Relaxed surfaces of HfAl2 (P63/mmc)

Miller indices refer to the conventional cell with roughly a = 5.2 Å, c = 8.7 Å. A slab's termination, or an adsorbate's site, needn't be the most stable one. Unless it was free, the lattice is the bulk crystal's, which may come from another functional.

A (0001) slab (16 Al and 8 Hf atoms), relaxed in r2SCAN with the first 12 atoms held:
24
Lattice="5.2324 0 0 -2.6162 4.5314 0 0 0 30.6849" pbc="T T F"
Al 0 1.548 11.823
Al -1.275 3.757 11.823
Al 1.275 3.757 11.823
Hf 2.616 1.51 13.428
Al 0 0 13.984
Hf 0 3.021 14.54
Al 1.341 0.774 16.145
Al 3.892 0.774 16.145
Al 2.616 2.983 16.145
Hf 0 3.021 17.751
Al 0 0 18.307
Hf 2.616 1.51 18.862
Al 1.336 0.772 7.558
Al 3.896 0.772 7.558
Al 2.616 2.988 7.558
Hf 0 3.021 9.037
Al 0 0 9.683
Hf 2.616 1.51 10.245
Al 0 1.541 20.5
Al -1.282 3.761 20.5
Al 1.282 3.761 20.5
Hf 2.616 1.51 21.965
Al 0 0 22.893
Hf 0 3.021 23.014

A (11-20) slab (32 Al and 16 Hf atoms), relaxed in r2SCAN:
48
Lattice="8.6453 0 0 0 9.0628 0 0 0 25.3993" pbc="T T F"
Al 2.161 4.086 7.554
Al 6.484 4.977 7.554
Al 2.161 1.594 8.617
Al 6.484 7.468 8.617
Al 0 0 8.766
Al 4.323 0 8.766
Hf 4.821 3.064 8.87
Hf 8.146 3.064 8.87
Hf 0.499 5.999 8.87
Hf 3.824 5.999 8.87
Al 6.484 0.782 9.987
Al 2.161 8.281 9.987
Al 2.161 3.718 10.066
Al 6.484 5.345 10.066
Hf 0.571 1.512 11.385
Hf 3.752 1.512 11.385
Al 6.484 2.975 11.382
Al 0 4.531 11.422
Al 4.323 4.531 11.422
Al 2.161 6.088 11.382
Hf 4.893 7.551 11.385
Hf 8.075 7.551 11.385
Al 6.484 0.758 12.611
Al 2.161 8.305 12.611
Al 2.161 3.774 12.788
Al 6.484 5.289 12.788
Al 0 0 13.977
Al 4.323 0 13.977
Al 2.161 1.556 14.018
Hf 4.893 3.019 14.014
Hf 8.075 3.019 14.014
Hf 0.571 6.043 14.014
Hf 3.752 6.043 14.014
Al 6.484 7.507 14.018
Al 6.484 0.813 15.334
Al 2.161 8.25 15.334
Al 2.161 3.749 15.413
Al 6.484 5.313 15.413
Hf 0.499 1.467 16.529
Hf 3.824 1.467 16.529
Hf 4.821 7.596 16.529
Hf 8.146 7.596 16.529
Al 0 4.531 16.633
Al 4.323 4.531 16.633
Al 6.484 2.937 16.782
Al 2.161 6.126 16.782
Al 6.484 0.445 17.845
Al 2.161 8.618 17.845

A (10-10) slab (24 Al and 12 Hf atoms), relaxed in r2SCAN:
36
Lattice="5.2324 0 0 0 8.6453 0 0 0 27.1594" pbc="T T F"
Al 2.616 6.484 7.305
Hf 0 4.974 7.709
Hf 0 7.994 7.709
Al 1.23 2.161 8.202
Al 4.002 2.161 8.202
Al 2.616 4.324 9.016
Al 2.616 8.644 9.016
Al 1.285 6.484 9.826
Al 3.948 6.484 9.826
Hf 0 0.553 10.527
Hf 0 3.769 10.527
Al 2.616 2.161 10.55
Al 0 6.484 12.042
Hf 2.616 4.888 12.085
Hf 2.616 8.08 12.085
Al 1.343 2.161 12.783
Al 3.889 2.161 12.783
Al 0 0 13.58
Al 0 4.323 13.58
Al 1.343 6.484 14.377
Al 3.889 6.484 14.377
Hf 2.616 0.566 15.074
Al 0 2.161 15.117
Hf 2.616 3.757 15.074
Hf 0 4.876 16.633
Al 2.616 6.484 16.609
Hf 0 8.092 16.633
Al 1.285 2.161 17.334
Al 3.948 2.161 17.334
Al 2.616 0.001 18.144
Al 2.616 4.322 18.144
Al 1.23 6.484 18.957
Al 4.002 6.484 18.957
Hf 0 0.651 19.45
Hf 0 3.671 19.45
Al 2.616 2.161 19.854

A (20-21) slab (40 Al and 20 Hf atoms), relaxed in r2SCAN with the first 20 atoms held:
60
Lattice="5.2324 0 0 2.6162 17.8745 0 0 0 25.4523" pbc="T T F"
Hf 5.232 7.06 10.871
Al 2.616 3.033 11.377
Hf 2.616 16.88 11.883
Hf 5.232 12.316 12.249
Al 2.616 0.549 12.327
Al 3.957 9.501 12.272
Al 6.508 9.501 12.272
Al 2.616 7.214 12.473
Al 2.616 13.879 12.619
Hf 5.232 2.112 12.698
Al 1.275 4.927 12.674
Al 3.957 4.927 12.674
Hf 5.232 15.422 13.063
Al 2.616 11.395 13.569
Hf 5.232 7.369 14.075
Hf 2.616 2.804 14.44
Al 2.616 8.912 14.519
Al 3.957 17.864 14.464
Al 6.508 17.864 14.464
Al 2.616 15.577 14.665
Hf 2.616 0.207 7.691
Al 5.232 1.709 7.74
Al 3.862 10.624 7.819
Al 6.605 10.622 7.82
Hf 2.616 13.472 8.005
Al 5.233 15.135 8.004
Al 5.233 8.287 8.132
Al 1.295 5.984 8.222
Al 3.938 5.983 8.221
Hf 2.616 3.178 8.415
Hf 2.617 16.571 8.792
Al 5.233 12.546 9.123
Hf 2.617 8.493 9.613
Al 1.262 1.142 10.049
Al 3.971 1.141 10.049
Hf 5.233 3.955 10.039
Al 5.233 10.047 10.094
Al 5.233 16.708 10.28
Al 2.617 5.532 10.378
Hf 2.616 11.63 10.459
Al 3.9 14.437 10.461
Al 6.566 14.436 10.461
Al 5.232 4.37 14.836
Hf 5.232 10.482 14.798
Al 3.967 13.265 14.913
Al 6.498 13.266 14.913
Hf 2.616 5.945 15.358
Al 5.232 1.877 15.793
Hf 5.232 15.745 16.149
Hf 2.616 11.192 16.585
Al 1.31 8.418 16.683
Al 3.922 8.418 16.684
Al 5.232 6.111 16.794
Hf 2.616 0.956 16.926
Al 2.616 17.186 16.92
Al 1.371 3.78 17.113
Al 3.86 3.781 17.112
Al 5.232 12.917 17.306
Hf 2.616 14.272 17.261
Al 5.231 10.405 17.75

A (10-11) slab (48 Al and 24 Hf atoms), relaxed in r2SCAN with the first 26 atoms held:
72
Lattice="10.1054 0 0 -2.7093 10.1081 0 0 0 27.0405" pbc="T T F"
Hf 0.513 0.138 11.514
Hf -0.841 5.192 11.514
Al 2.838 2.081 12.123
Al 2.144 4.671 12.123
Al 1.483 7.135 12.123
Al 0.789 9.725 12.123
Al 4.687 3.965 12.44
Al 3.332 9.019 12.44
Al 7.891 0.795 12.758
Al 7.23 3.258 12.758
Al 6.536 5.849 12.758
Al 5.876 8.312 12.758
Hf 0.109 2.738 13.367
Hf -1.245 7.792 13.367
Hf 5.162 1.384 14.036
Hf 3.808 6.438 14.036
Al 2.177 0.584 14.079
Al 0.823 5.638 14.079
Al 8.385 4.956 14.447
Al 7.03 10.01 14.447
Al 5.842 4.274 14.815
Al 4.487 9.328 14.815
Hf 2.857 3.474 14.858
Hf 1.502 8.528 14.858
Hf 7.91 2.12 15.527
Hf 6.555 7.174 15.527
Hf 0.568 8.274 7.731
Al 5.418 0.139 8.033
Al 3.421 7.645 8.034
Al 4.915 2.681 8.098
Al 4.255 5.197 8.094
Al 7.357 1.93 8.494
Al 6 7.07 8.468
Al -1.413 6.332 8.612
Al -2.123 8.967 8.607
Al -0.182 1.247 8.748
Al -0.875 3.877 8.742
Hf 2.837 0.724 9.384
Hf 1.468 5.843 9.391
Hf 6.554 4.478 9.932
Al 3.566 3.669 10.042
Hf 5.183 9.499 9.953
Al 2.219 8.719 10.055
Al 0.971 2.969 10.417
Al -0.375 8.025 10.444
Al 8.545 2.289 10.797
Al 7.205 7.35 10.763
Hf 5.545 1.494 10.888
Hf 4.201 6.537 10.892
Al 0.758 1.602 16.186
Al 0.104 4.041 16.176
Al -0.611 6.654 16.175
Al -1.264 9.097 16.185
Al 2.002 5.944 16.449
Al 3.344 0.904 16.451
Al 5.867 0.196 16.762
Al 5.232 2.766 16.82
Al 4.566 5.274 16.826
Al 3.832 7.818 16.767
Hf 7.553 4.72 17.369
Hf 6.175 9.784 17.364
Hf 1.122 8.424 17.915
Hf 2.508 3.38 17.957
Al -0.47 2.597 18.392
Al -1.806 7.623 18.415
Al 7.107 1.761 18.524
Al 5.698 7.086 18.526
Hf 1.554 0.448 18.71
Hf 0.21 5.445 18.685
Al 4.375 1.066 18.985
Al 2.972 6.312 18.99
Hf 3.779 9.138 19.301

A (11-22) slab (40 Al and 20 Hf atoms), relaxed in r2SCAN:
60
Lattice="9.0628 0 0 0 10.1054 0 0 0 26.191" pbc="T T F"
Al 2.963 0.539 7.61
Al 8.444 4.759 8.445
Hf 7.563 1.904 8.485
Al 3.582 5.082 8.501
Hf 6.044 6.852 8.469
Al 5.25 9.844 8.478
Al 0.749 9.99 8.47
Al 4.501 2.34 8.574
Al 0.11 7.261 8.611
Hf 1.527 2.761 8.984
Hf 3.054 7.932 8.972
Al 6.089 4.218 9.641
Al 7.52 9.203 9.629
Hf 3.004 0.491 10.634
Hf 1.523 5.548 10.591
Al 9.056 0.969 10.837
Al 3.761 3.503 10.839
Al 8.286 3.57 10.795
Al 4.54 6.024 10.842
Al 0.776 8.533 10.843
Al 5.306 8.61 10.794
Hf 6.065 1.485 11.101
Hf 7.548 6.539 11.13
Al 1.549 2.835 11.976
Al 2.983 7.883 11.98
Hf 6.039 4.2 12.814
Hf 7.539 9.258 12.803
Al 8.288 2.133 13.116
Al 3.763 2.193 13.069
Al 0 4.687 13.095
Al 0.775 7.24 13.075
Al 5.3 7.181 13.122
Al 4.531 9.74 13.095
Hf 1.524 0.116 13.388
Hf 3.023 5.174 13.377
Al 6.08 1.49 14.211
Al 7.514 6.539 14.215
Hf 1.514 2.835 15.061
Hf 2.998 7.889 15.09
Al 8.287 0.841 15.348
Al 4.523 3.349 15.349
Al 3.756 0.764 15.397
Al 0.777 5.803 15.396
Al 5.302 5.871 15.352
Al 0.006 8.404 15.354
Hf 7.54 3.825 15.6
Hf 6.059 8.882 15.557
Al 1.542 0.17 16.562
Al 2.973 5.156 16.55
Hf 6.009 1.441 17.219
Hf 7.536 6.613 17.207
Al 8.953 2.112 17.58
Al 4.562 7.034 17.617
Hf 3.019 2.522 17.722
Al 5.481 4.292 17.69
Al 0.619 4.614 17.746
Hf 1.5 7.469 17.706
Al 8.314 9.489 17.721
Al 3.813 9.635 17.713
Al 6.099 8.835 18.581

A (11-21) slab (40 Al and 20 Hf atoms), relaxed in r2SCAN with the first 21 atoms held:
60
Lattice="9.0628 0 0 4.5314 9.0325 0 0 0 27.489" pbc="T T F"
Hf 10.573 6.985 11.69
Al 4.531 7.517 11.851
Hf 7.552 8.049 12.012
Al 8.289 5.079 12.445
Al 7.515 0.553 12.477
Al 3.757 5.06 12.508
Hf 3.021 2.09 12.942
Al 9.063 2.622 13.103
Hf 6.042 3.154 13.264
Al 5.306 0.184 13.697
Al 10.611 4.69 13.729
Al 0.774 0.165 13.76
Hf 6.042 6.227 14.194
Al 9.063 6.759 14.355
Hf 12.084 7.291 14.516
Al 3.757 4.321 14.949
Al 8.289 4.302 15.012
Al 7.515 8.828 14.981
Hf 7.552 1.332 15.446
Al 4.531 1.864 15.607
Hf 1.51 2.396 15.768
Al 4.065 6.48 7.529
Hf 3.004 3.626 8.104
Al 9.034 4.047 8.113
Hf 6.014 4.622 8.412
Al 9.676 1.597 8.61
Al 5.464 1.809 8.572
Al 10.651 6.152 8.595
Hf 6 7.736 9.274
Al 9.125 8.254 9.309
Hf 12.084 8.749 9.531
Al 2.975 1.289 9.868
Al 8.301 5.832 9.902
Al 3.72 5.816 9.953
Hf 7.54 2.833 10.457
Al 4.52 3.331 10.611
Hf 10.581 3.907 10.794
Al 0.775 0.967 11.146
Al 5.297 0.892 11.213
Al 6.089 5.447 11.228
Al 6.086 3.934 16.218
Al 5.314 8.492 16.243
Al 9.822 8.423 16.313
Hf 10.586 5.48 16.679
Al 4.526 6.037 16.84
Hf 7.535 6.545 16.94
Al 3.732 3.549 17.508
Al 8.29 3.554 17.551
Al 12.032 8.096 17.554
Hf 3.015 0.58 17.987
Al 9.112 1.14 18.117
Hf 6.022 1.666 18.16
Al 9.765 7.803 18.841
Al 1.609 3.176 18.871
Al 5.295 7.618 18.889
Hf 6.016 4.786 19.043
Al 9.118 5.293 19.323
Hf 3.042 5.684 19.353
Al 4.091 2.898 19.941
Al 7.505 7.168 19.915

A (21-30) slab (48 Al and 24 Hf atoms), relaxed in r2SCAN:
72
Lattice="8.6453 0 0 0 13.8437 0 0 0 24.7054" pbc="T T F"
Al 6.484 5.672 7.613
Al 2.161 11.414 7.615
Al 2.161 4.777 7.776
Hf 4.893 12.853 7.753
Hf 8.075 12.853 7.753
Al 6.484 1.496 8.135
Al 0.001 9.914 8.065
Al 4.322 9.914 8.065
Al 6.484 8.304 8.217
Al 2.161 13.701 8.6
Hf 0.494 6.914 8.722
Hf 3.828 6.914 8.722
Hf 4.868 3.966 9.235
Hf 8.1 3.966 9.235
Al 6.484 10.896 9.166
Al 2.161 2.559 9.347
Al 2.161 9.358 9.409
Al 0.011 1.005 9.77
Al 4.312 1.005 9.77
Al 6.484 6.466 10.019
Al 6.484 13.329 10.099
Al 2.161 4.912 10.313
Hf 0.566 11.872 10.378
Hf 3.757 11.872 10.378
Al 6.484 2.004 10.921
Hf 4.902 8.892 10.933
Hf 8.066 8.892 10.933
Al 2.161 0.499 11.239
Al 2.161 7.46 11.183
Al 4.327 5.93 11.502
Al 8.641 5.93 11.502
Al 6.484 11.373 11.736
Al 6.484 4.401 11.78
Hf 0.556 2.951 12.024
Hf 3.767 2.951 12.024
Al 2.161 9.866 11.995
Hf 4.879 0.015 12.681
Hf 8.089 0.015 12.681
Al 6.484 6.944 12.71
Al 2.161 12.409 12.925
Al 2.161 5.437 12.969
Al 0.005 10.88 13.203
Al 4.318 10.88 13.203
Al 6.484 2.467 13.466
Al 6.484 9.35 13.523
Al 2.161 0.963 13.784
Hf 0.579 7.919 13.773
Hf 3.743 7.919 13.773
Hf 4.888 4.938 14.327
Hf 8.079 4.938 14.327
Al 6.484 11.898 14.392
Al 2.161 3.481 14.606
Al 2.161 10.344 14.687
Al 4.334 1.962 14.935
Al 8.634 1.962 14.935
Al 6.484 7.452 15.297
Al 6.484 0.407 15.358
Al 2.161 5.914 15.539
Hf 0.545 12.844 15.47
Hf 3.777 12.844 15.47
Hf 4.817 9.896 15.983
Hf 8.151 9.896 15.983
Al 6.484 3.109 16.105
Al 2.161 8.507 16.488
Al 2.161 1.471 16.571
Al 4.324 6.897 16.64
Al 8.644 6.897 16.64
Al 6.484 12.033 16.929
Hf 0.57 3.957 16.952
Hf 3.752 3.957 16.952
Al 6.484 5.396 17.09
Al 2.161 11.138 17.092

A (10-13) slab (40 Al and 20 Hf atoms), relaxed in r2SCAN with the first 24 atoms held:
60
Lattice="5.2324 0 0 2.6162 16.1104 0 0 0 26.5072" pbc="T T F"
Al 2.616 13.249 11.266
Al 2.616 0.816 11.489
Al 5.232 4.493 11.712
Hf 2.616 8.532 12.363
Al 3.957 11.289 12.513
Al 6.508 11.289 12.513
Hf 5.232 14.079 12.641
Al 5.232 6.959 12.705
Hf 2.616 15.95 12.769
Al 1.275 2.629 12.898
Al 3.957 2.629 12.898
Hf 2.616 5.386 13.047
Al 5.232 9.425 13.698
Al 2.616 13.102 13.921
Al 2.616 0.669 14.144
Hf 5.232 4.708 14.795
Al 1.341 7.466 14.944
Al 3.892 7.466 14.944
Al 2.616 3.135 15.137
Hf 2.616 10.255 15.073
Hf 5.232 12.126 15.2
Al 3.957 14.915 15.329
Al 6.508 14.915 15.329
Hf 5.232 1.562 15.478
Al 1.31 2.878 7.618
Al 3.922 2.878 7.618
Hf 5.232 0.035 7.681
Al 5.232 14.454 7.738
Hf 2.616 5.587 7.956
Al 3.975 10.441 7.977
Al 6.49 10.441 7.977
Hf 5.232 7.55 8.06
Hf 2.616 13.1 8.287
Al 2.616 0.964 8.795
Al 5.232 4.726 8.947
Al 2.616 8.329 9.021
Hf 5.232 12.357 9.959
Al 3.902 15.1 10.068
Al 6.563 15.1 10.068
Hf 5.232 1.764 10.192
Hf 2.616 3.7 10.324
Al 2.616 10.749 10.252
Al 1.348 6.508 10.458
Al 3.885 6.508 10.458
Hf 5.232 9.186 10.604
Al 2.616 5.578 16.106
Al 5.232 9.285 16.332
Al 2.616 12.872 16.603
Hf 2.616 0.856 17.235
Al 1.286 3.617 17.463
Al 3.947 3.617 17.463
Hf 5.232 6.355 17.453
Hf 2.616 8.319 17.597
Hf 5.232 13.805 17.722
Al 2.616 15.346 17.709
Al 3.926 10.983 17.859
Al 6.539 10.983 17.859
Al 5.232 1.594 18.515
Al 2.616 5.715 18.691
Al 5.232 8.758 18.891

A (11-23) slab (48 Al and 24 Hf atoms), relaxed in r2SCAN with the first 27 atoms held:
72
Lattice="9.0628 0 0 4.5314 11.6766 0 0 0 26.2487" pbc="T T F"
Al 5.306 8.858 10.914
Hf 7.552 10.949 11.001
Al 4.531 11.36 11.374
Hf 6.042 0.095 11.748
Al 8.289 2.185 11.834
Al 3.757 2.141 11.883
Al 7.515 8.001 11.858
Hf 10.573 4.231 11.969
Al 4.531 4.642 12.343
Hf 7.552 5.054 12.716
Al 1.548 1.284 12.827
Al 5.306 7.144 12.803
Al 9.837 7.1 12.851
Hf 12.084 9.19 12.938
Al 9.063 9.601 13.311
Hf 6.042 10.013 13.685
Al 3.757 0.426 13.771
Al 8.289 0.382 13.82
Al 2.983 6.243 13.795
Hf 6.042 2.472 13.906
Al 9.063 2.884 14.28
Hf 3.021 3.295 14.653
Al 9.837 5.385 14.74
Al 5.306 5.341 14.788
Al 10.611 11.202 14.764
Hf 7.552 7.431 14.875
Al 4.531 7.843 15.248
Al 8.815 3.079 7.572
Al 3.853 5.767 7.927
Al 8.13 5.856 7.907
Al 7.497 11.549 8.046
Hf 6.048 3.691 8.08
Hf 10.598 7.647 8.233
Al 4.652 8.12 8.45
Al 10.57 4.802 8.788
Al 9.768 10.552 8.79
Al 5.297 10.751 8.845
Hf 7.578 8.606 8.922
Hf 7.498 1.071 9.15
Al 4.582 1.422 9.346
Hf 1.515 1.881 9.74
Al 12.049 9.754 9.832
Al 3.722 4.009 9.888
Al 8.271 3.948 9.962
Hf 6.034 5.986 10.066
Al 9.089 6.399 10.387
Hf 3.008 6.855 10.798
Al 9.836 8.943 10.842
Al 6.067 3.044 10.912
Hf 10.587 8.263 15.579
Al 7.503 4.466 15.731
Al 12.824 10.33 15.733
Hf 1.527 0.662 15.829
Al 8.296 10.27 15.776
Al 4.549 1.158 16.21
Hf 7.553 1.569 16.574
Al 9.878 3.517 16.726
Hf 2.993 5.698 16.795
Al 6.083 9.455 16.782
Al 5.265 3.715 16.908
Al 9.007 6.082 17.272
Hf 6.118 6.503 17.418
Al 3.011 2.618 17.746
Hf 10.559 10.551 17.688
Al 3.795 8.434 17.803
Al 8.362 8.638 17.807
Al 4.417 11.088 18.18
Hf 7.567 11.546 18.382
Hf 7.626 3.812 18.533
Al 10.639 7.631 18.54
Al 5.468 1.523 18.69
Al 0.7 1.764 18.697

A (20-21) slab (80 Al and 40 Hf atoms), relaxed in r2SCAN:
120
Lattice="10.4649 0 0 2.6162 17.8745 0 0 0 25.9585" pbc="T T F"
Al 10.465 4.011 7.69
Hf 2.66 0.198 8.206
Hf 7.805 0.199 8.205
Al 10.464 1.507 8.176
Al 5.232 1.741 8.241
Al 3.864 10.621 8.316
Al 6.603 10.624 8.316
Al 9.095 10.635 8.304
Al 11.838 10.631 8.306
Hf 2.617 13.487 8.504
Hf 7.847 13.47 8.501
Al 5.239 15.141 8.507
Al 10.459 15.14 8.509
Al 10.465 8.294 8.644
Al 1.337 6 8.713
Al 9.13 6 8.715
Al 5.234 8.28 8.653
Al 3.959 5.98 8.796
Al 6.509 5.98 8.795
Hf 2.558 3.205 8.92
Hf 7.907 3.205 8.922
Hf 2.617 16.571 9.288
Hf 7.849 16.574 9.311
Al 5.232 12.547 9.621
Al 10.465 12.552 9.617
Hf 2.619 8.475 10.095
Hf 7.848 8.477 10.096
Al 1.265 1.153 10.566
Al 3.971 1.159 10.564
Al 6.494 1.159 10.563
Al 9.2 1.152 10.566
Hf 5.233 3.948 10.568
Al 5.233 10.048 10.589
Al 10.465 10.059 10.579
Hf 10.466 3.944 10.658
Al 5.236 16.719 10.785
Al 10.462 16.719 10.786
Al 2.615 5.517 10.91
Al 7.849 5.517 10.91
Hf 2.618 11.63 10.954
Hf 7.846 11.629 10.958
Al 3.899 14.445 10.956
Al 6.567 14.44 10.957
Al 9.131 14.441 10.959
Al 11.798 14.445 10.957
Hf 5.233 7.045 11.423
Hf 10.465 7.045 11.392
Al 2.62 3.024 11.921
Al 7.844 3.024 11.922
Hf 2.614 16.891 12.396
Hf 7.85 16.883 12.416
Al 9.188 9.501 12.737
Al 11.742 9.502 12.736
Hf 5.232 12.324 12.741
Hf 10.466 12.327 12.729
Al 2.618 0.534 12.846
Al 7.847 0.532 12.849
Al 3.959 9.505 12.75
Al 6.506 9.505 12.751
Al 2.614 7.214 12.979
Al 7.851 7.214 12.979
Al 2.617 13.896 13.11
Al 7.847 13.894 13.113
Hf 5.233 2.104 13.218
Hf 10.463 2.101 13.229
Al 1.277 4.927 13.222
Al 3.958 4.923 13.207
Al 6.506 4.923 13.208
Al 9.188 4.926 13.222
Hf 5.231 15.42 13.543
Hf 10.467 15.411 13.562
Al 2.621 11.405 14.037
Al 7.845 11.404 14.037
Hf 5.232 7.383 14.535
Hf 10.464 7.383 14.566
Hf 2.618 2.8 15.001
Hf 7.847 2.798 15.004
Al 2.615 8.911 15.048
Al 7.85 8.911 15.048
Al 3.95 17.862 15
Al 6.514 17.863 15.002
Al 9.182 17.858 15.002
Al 11.748 17.857 15.001
Al 2.619 15.584 15.172
Al 7.845 15.584 15.174
Hf 10.464 10.484 15.301
Al 5.232 4.38 15.37
Al 10.465 4.369 15.38
Hf 5.232 10.48 15.391
Al 3.971 13.269 15.395
Al 6.494 13.269 15.395
Al 9.2 13.276 15.392
Al 11.73 13.276 15.393
Hf 2.617 5.951 15.862
Hf 7.846 5.953 15.864
Al 5.232 1.882 16.337
Al 10.464 1.876 16.341
Hf 5.232 15.728 16.647
Hf 10.464 15.732 16.671
Hf 2.557 11.223 17.037
Hf 7.907 11.223 17.038
Al 1.335 8.428 17.243
Al 3.956 8.448 17.164
Al 6.506 8.448 17.162
Al 9.128 8.428 17.245
Al 5.23 6.148 17.306
Al 10.465 6.134 17.314
Al 2.622 17.163 17.449
Hf 7.848 0.941 17.455
Hf 2.618 0.958 17.458
Al 7.842 17.162 17.451
Al 3.862 3.804 17.642
Al 6.601 3.807 17.643
Al 1.37 3.793 17.654
Al 9.092 3.798 17.652
Al 5.233 12.687 17.717
Al 10.465 12.921 17.783
Hf 2.66 14.229 17.754
Hf 7.805 14.23 17.752
Al 10.465 10.418 18.269
